Relaxed structures: MgLa2Co2

Films of MgLa2Co2 were cut with (010) or (100) faces. Each has the bulk's composition, and bare surfaces. Indices refer to the conventional cell of the ordered crystal (Immm). The in-plane lattice was held at the bulk's, and all atoms relaxed.

MgLa2Co2 (C2/m), relaxed in r2SCAN:
{"group": "C2/m", "cell": {"a": 9.664, "b": 5.795, "c": 4.418, "beta": 117.18}, "sites": [["Co", "4g", 0, 0.3096, 0], ["La", "4i", 0.2098, 0.5, 0.7099], ["Mg", "2c", 0, 0, 0.5]]}

MgLa2Co2 (started in C2/m), relaxed in PBEsol (doubtful: it relaxed to a cell whose proportions differ from the given one's by over 8%):
{"group": "Immm", "cell": {"a": 4.324, "b": 5.706, "c": 8.492}, "sites": [["Co", "4g", 0, 0.3028, 0], ["La", "4i", 0, 0, 0.2915], ["Mg", "2b", 0, 0.5, 0.5]]}

The (010) surface of MgLa2Co2 (C2/m), 11.4 Å film, relaxed in r2SCAN:
20
Lattice="4.4183 0.0014 0 -0.0051 8.5975 0 0 0 23.8091" pbc="T T F"
Co 0 0 7.197
La 2.207 1.655 7.492
Mg -0.003 4.299 7.54
La 2.206 6.943 7.492
Co 2.207 4.299 9.027
Co 0 0 9.387
La -0.001 2.485 10.374
La -0.004 6.113 10.374
Mg 2.209 0.001 10.649
Co 2.207 4.299 11.277
Co 0 0 12.532
Mg -0.003 4.299 13.16
La 2.208 1.814 13.435
La 2.205 6.784 13.435
Co 2.207 4.299 14.422
Co 0 0 14.782
Mg 2.209 0.001 16.27
La -0.001 2.644 16.317
La 4.414 5.955 16.317
Co 2.207 4.299 16.612

The (010) surface of MgLa2Co2 (C2/m), 11.4 Å film, relaxed in PBEsol:
20
Lattice="4.3269 0.0008 0 -0.0061 8.4871 0 0 0 23.8091" pbc="T T F"
Co 0 0 7.203
La 2.161 1.624 7.538
La 2.159 6.864 7.538
Mg -0.003 4.244 7.569
Co 2.16 4.244 9.094
Co 0 0 9.409
La -0.001 2.457 10.381
La 4.322 6.031 10.381
Mg 2.163 0 10.682
Co 2.16 4.244 11.365
Co 0 0 12.444
Mg -0.003 4.244 13.127
La 2.162 1.787 13.428
La 2.159 6.701 13.428
Co 2.16 4.244 14.4
Co 0 0 14.715
Mg 2.163 0 16.24
La -0.001 2.62 16.271
La 4.322 5.868 16.271
Co 2.16 4.244 16.606

The (100) surface of MgLa2Co2 (C2/m), 8.7 Å film, relaxed in r2SCAN:
20
Lattice="5.7945 0 0 0 8.5975 0 0 0 19.4902" pbc="T T F"
La 2.897 2.139 6.386
La 2.897 6.472 6.387
Mg 0 0.006 6.478
Co 1.278 4.306 7.006
Co 4.517 4.306 7.006
Co 1.809 0.007 8.271
Co 3.986 0.007 8.271
La 0 2.589 8.655
La 0 6.019 8.655
Mg 2.897 4.303 9.029
Mg 0 0.005 10.461
La 2.897 1.72 10.835
La 2.897 6.887 10.835
Co 1.088 4.302 11.22
Co 4.706 4.302 11.22
Co 1.62 0.003 12.484
Co 4.175 0.003 12.484
Mg 2.897 4.303 13.012
La 0 2.169 13.105
La 0 6.434 13.103

The (100) surface of MgLa2Co2 (C2/m), 8.7 Å film, relaxed in PBEsol:
20
Lattice="5.7048 0 0 0 8.4871 0 0 0 19.4902" pbc="T T F"
La 2.852 2.101 6.426
La 2.852 6.398 6.427
Mg 0 0.005 6.472
Co 1.287 4.249 7.006
Co 4.418 4.249 7.006
Co 1.753 0.006 8.322
Co 3.951 0.006 8.322
La 0 2.553 8.671
La 0 5.945 8.671
Mg 2.852 4.248 9.039
Mg 0 0.005 10.451
La 2.852 1.701 10.819
La 2.852 6.796 10.819
Co 1.099 4.248 11.168
Co 4.606 4.248 11.168
Co 1.565 0.004 12.484
Co 4.139 0.004 12.484
Mg 2.852 4.248 13.018
La 0 2.153 13.064
La 0 6.342 13.063
